Relaxed structures: LiCN4H2O

Sheets with different numbers of (001) layers were taken from layered LiCN4H2O, stacked as in the bulk. Each sheet stands free in vacuum, and its atoms and in-plane lattice relaxed.

LiCN4H2O (P-1), relaxed in rVV10 (our DFT code):
{"group": "P-1", "cell": {"a": 3.363, "b": 7.367, "c": 7.472, "alpha": 82.93, "beta": 87.0, "gamma": 80.29}, "sites": [["C", "2i", 0.0459, 0.5783, 0.4379], ["H", "2i", 0.3988, 0.7704, 0.9723], ["H", "2i", 0.4357, 0.3592, 0.1814], ["Li", "2i", 0.0655, 0.1327, 0.282], ["N", "2i", 0.0008, 0.2455, 0.5221], ["N", "2i", 0.1162, 0.8527, 0.3257], ["N", "2i", 0.1903, 0.5661, 0.2673], ["N", "2i", 0.2305, 0.7401, 0.2007], ["O", "2i", 0.4579, 0.7726, 0.8391]]}

LiCN4H2O (P-1), relaxed in r2SCAN+D3(BJ) (our DFT code):
{"group": "P-1", "cell": {"a": 3.335, "b": 7.327, "c": 7.411, "alpha": 82.99, "beta": 87.27, "gamma": 80.49}, "sites": [["C", "2i", 0.0453, 0.5783, 0.4377], ["H", "2i", 0.4, 0.7685, 0.9727], ["H", "2i", 0.4346, 0.3592, 0.1809], ["Li", "2i", 0.0643, 0.133, 0.2812], ["N", "2i", 0.0009, 0.246, 0.5227], ["N", "2i", 0.1148, 0.8514, 0.3255], ["N", "2i", 0.1881, 0.5664, 0.2671], ["N", "2i", 0.2276, 0.7396, 0.201], ["O", "2i", 0.4599, 0.7714, 0.8402]]}

LiCN4H2O (P-1), relaxed in r2SCAN+D4 (our DFT code):
{"group": "P-1", "cell": {"a": 3.346, "b": 7.326, "c": 7.423, "alpha": 83.0, "beta": 87.02, "gamma": 80.43}, "sites": [["C", "2i", 0.0456, 0.5782, 0.4378], ["H", "2i", 0.3988, 0.7687, 0.9726], ["H", "2i", 0.4361, 0.3589, 0.1811], ["Li", "2i", 0.0648, 0.1331, 0.281], ["N", "2i", 0.0005, 0.2461, 0.5224], ["N", "2i", 0.1154, 0.8512, 0.3259], ["N", "2i", 0.1887, 0.5662, 0.2674], ["N", "2i", 0.2283, 0.7393, 0.2016], ["O", "2i", 0.4581, 0.7716, 0.8402]]}

A sheet of LiCN4H2O (P-1), 1 layer, relaxed in HSE06+D3 (VASP):
18
Lattice="3.3901 -0.0508 0 -1.3669 7.1231 0 0 0 19.9996" pbc="T T F"
H 0.804 5.381 6.535
O 0.793 5.265 7.489
H 0.568 4.284 7.677
N 0.439 1.682 7.762
N 0.117 2.861 8.272
Li -0.887 5.93 8.422
N 0.28 0.776 8.679
C -0.252 2.627 9.534
N -0.148 1.332 9.813
N -0.808 4.934 10.187
C 2.686 3.588 10.465
N 2.154 5.439 11.321
Li 3.321 0.285 11.577
N 2.316 3.354 11.728
N 1.995 4.533 12.237
H 1.865 1.931 12.323
O 1.641 0.95 12.511
H 1.63 0.834 13.464

A sheet of LiCN4H2O (P-1), 1 layer, relaxed in rVV10 (our DFT code):
18
Lattice="3.3891 -0.0644 0 -1.3941 7.1931 0 0 0 19.9996" pbc="T T F"
H 0.804 5.432 6.515
O 0.794 5.324 7.48
H 0.576 4.325 7.667
N 0.482 1.695 7.756
N 0.14 2.891 8.269
Li -0.881 5.998 8.415
N 0.305 0.776 8.688
C -0.255 2.654 9.538
N -0.154 1.345 9.83
N -0.826 4.981 10.169
C 2.664 3.608 10.461
N 2.104 5.486 11.312
Li 3.289 0.264 11.585
N 2.268 3.371 11.731
N 1.926 4.567 12.244
H 1.833 1.937 12.333
O 1.614 0.938 12.519
H 1.605 0.83 13.484

A sheet of LiCN4H2O (P-1), 1 layer, relaxed in r2SCAN+D3(BJ) (our DFT code):
18
Lattice="3.3588 -0.0574 0 -1.3676 7.1517 0 0 0 19.9996" pbc="T T F"
H 0.808 5.377 6.538
O 0.802 5.284 7.494
H 0.581 4.3 7.691
N 0.478 1.692 7.772
N 0.143 2.877 8.28
Li -0.862 5.961 8.422
N 0.3 0.782 8.69
C -0.249 2.639 9.539
N -0.152 1.341 9.823
N -0.807 4.95 10.177
C 2.649 3.594 10.461
N 2.1 5.451 11.309
Li 3.261 0.272 11.578
N 2.256 3.356 11.719
N 1.922 4.541 12.227
H 1.818 1.934 12.308
O 1.597 0.949 12.505
H 1.592 0.856 13.461

A sheet of LiCN4H2O (P-1), 1 layer, relaxed in r2SCAN+D4 (our DFT code):
18
Lattice="3.3654 -0.0585 0 -1.3726 7.1484 0 0 0 19.9996" pbc="T T F"
H 0.804 5.368 6.535
O 0.799 5.279 7.492
H 0.578 4.294 7.691
N 0.478 1.69 7.776
N 0.143 2.874 8.282
Li -0.868 5.956 8.417
N 0.301 0.78 8.695
C -0.25 2.637 9.54
N -0.152 1.34 9.827
N -0.811 4.948 10.173
C 2.652 3.592 10.459
N 2.102 5.449 11.305
Li 3.27 0.273 11.583
N 2.26 3.355 11.718
N 1.924 4.539 12.223
H 1.824 1.935 12.308
O 1.604 0.95 12.508
H 1.598 0.861 13.464

A sheet of LiCN4H2O (P-1), 2 layers, relaxed in HSE06+D3 (VASP):
36
Lattice="3.3724 -0.0383 0 -1.3302 7.1609 0 0 0 27.411" pbc="T T F"
H 0.73 5.431 6.54
O 0.724 5.326 7.495
H 0.514 4.343 7.691
N 0.388 1.732 7.771
N 0.083 2.914 8.283
Li -0.945 6.011 8.424
N 0.208 0.825 8.685
C -0.297 2.679 9.543
N -0.216 1.382 9.818
N -0.877 4.991 10.18
C 2.63 3.658 10.472
N 2.075 5.515 11.307
Li 3.213 0.346 11.613
N 2.29 3.426 11.74
N 1.952 4.607 12.229
H 1.744 1.874 12.372
O 1.539 0.916 12.516
H 1.394 0.797 13.487
H 1.458 4.603 13.924
O 1.313 4.485 14.895
H 1.108 3.527 15.039
N 0.9 0.793 15.182
N 0.562 1.974 15.671
Li -0.361 5.055 15.798
N -0.553 7.047 16.104
C 0.222 1.743 16.939
N 0.357 0.448 17.231
N -0.304 4.057 17.593
C -0.224 2.76 17.868
N -0.728 4.614 18.726
Li -0.905 6.589 18.987
N 2.769 2.487 19.128
N 2.464 3.669 19.64
H 2.338 1.058 19.72
O 2.128 0.074 19.916
H 0.792 7.13 20.871

A sheet of LiCN4H2O (P-1), 2 layers, relaxed in rVV10 (our DFT code):
36
Lattice="3.3727 -0.0476 0 -1.3495 7.2247 0 0 0 27.411" pbc="T T F"
H 0.731 5.477 6.487
O 0.723 5.376 7.453
H 0.518 4.375 7.646
N 0.421 1.735 7.731
N 0.101 2.935 8.248
Li -0.946 6.064 8.382
N 0.227 0.815 8.661
C -0.299 2.698 9.517
N -0.221 1.388 9.806
N -0.891 5.03 10.132
C 2.617 3.675 10.441
N 2.04 5.563 11.268
Li 3.193 0.327 11.589
N 2.262 3.443 11.721
N 1.909 4.643 12.21
H 1.725 1.877 12.363
O 1.523 0.904 12.502
H 1.392 0.788 13.489
H 1.446 4.65 13.922
O 1.315 4.535 14.909
H 1.113 3.561 15.048
N 0.929 0.795 15.201
N 0.575 1.996 15.69
Li -0.356 5.111 15.822
N -0.552 7.1 16.143
C 0.22 1.763 16.97
N 0.356 0.456 17.279
N -0.314 4.099 17.605
C -0.236 2.788 17.894
N -0.762 4.671 18.75
Li -0.938 6.647 19.029
N 2.737 2.503 19.163
N 2.416 3.703 19.68
H 2.319 1.064 19.765
O 2.114 0.062 19.958
H 0.757 7.186 20.924

A sheet of LiCN4H2O (P-1), 2 layers, relaxed in r2SCAN+D3(BJ) (our DFT code):
36
Lattice="3.3461 -0.048 0 -1.3404 7.1848 0 0 0 27.411" pbc="T T F"
H 0.719 5.431 6.535
O 0.715 5.344 7.492
H 0.509 4.356 7.695
N 0.414 1.739 7.775
N 0.096 2.926 8.286
Li -0.944 6.035 8.414
N 0.225 0.828 8.693
C -0.296 2.69 9.546
N -0.217 1.39 9.827
N -0.886 5.003 10.161
C 2.599 3.66 10.467
N 2.026 5.527 11.286
Li 3.172 0.333 11.609
N 2.252 3.431 11.738
N 1.902 4.62 12.219
H 1.716 1.872 12.378
O 1.514 0.911 12.517
H 1.381 0.796 13.492
H 1.433 4.611 13.919
O 1.3 4.497 14.894
H 1.098 3.536 15.033
N 0.912 0.788 15.192
N 0.562 1.976 15.673
Li -0.358 5.075 15.802
N -0.552 7.065 16.125
C 0.215 1.748 16.944
N 0.354 0.452 17.25
N -0.315 4.066 17.583
C -0.236 2.766 17.865
N -0.757 4.627 18.718
Li -0.928 6.605 18.997
N 2.718 2.481 19.125
N 2.4 3.668 19.636
H 2.305 1.051 19.716
O 2.099 0.064 19.919
H 2.095 -0.023 20.876

A sheet of LiCN4H2O (P-1), 2 layers, relaxed in r2SCAN+D4 (our DFT code):
36
Lattice="3.3564 -0.0407 0 -1.3288 7.1812 0 0 0 27.411" pbc="T T F"
H 0.746 5.419 6.539
O 0.742 5.337 7.496
H 0.535 4.35 7.702
N 0.435 1.735 7.781
N 0.118 2.922 8.292
Li -0.924 6.026 8.412
N 0.238 0.824 8.696
C -0.283 2.685 9.548
N -0.21 1.385 9.829
N -0.87 4.998 10.162
C 2.619 3.662 10.467
N 2.047 5.529 11.284
Li 3.183 0.338 11.61
N 2.263 3.432 11.735
N 1.914 4.62 12.215
H 1.719 1.873 12.374
O 1.518 0.913 12.516
H 1.388 0.8 13.492
H 1.447 4.613 13.919
O 1.317 4.501 14.895
H 1.116 3.54 15.037
N 0.921 0.793 15.196
N 0.572 1.982 15.676
Li -0.348 5.075 15.801
N -0.541 7.066 16.126
C 0.216 1.752 16.944
N 0.349 0.456 17.249
N -0.312 4.07 17.582
C -0.238 2.769 17.863
N -0.759 4.63 18.715
Li -0.926 6.609 18.999
N 2.717 2.491 19.119
N 2.4 3.678 19.63
H 2.299 1.064 19.709
O 2.093 0.076 19.915
H 2.089 -0.006 20.872
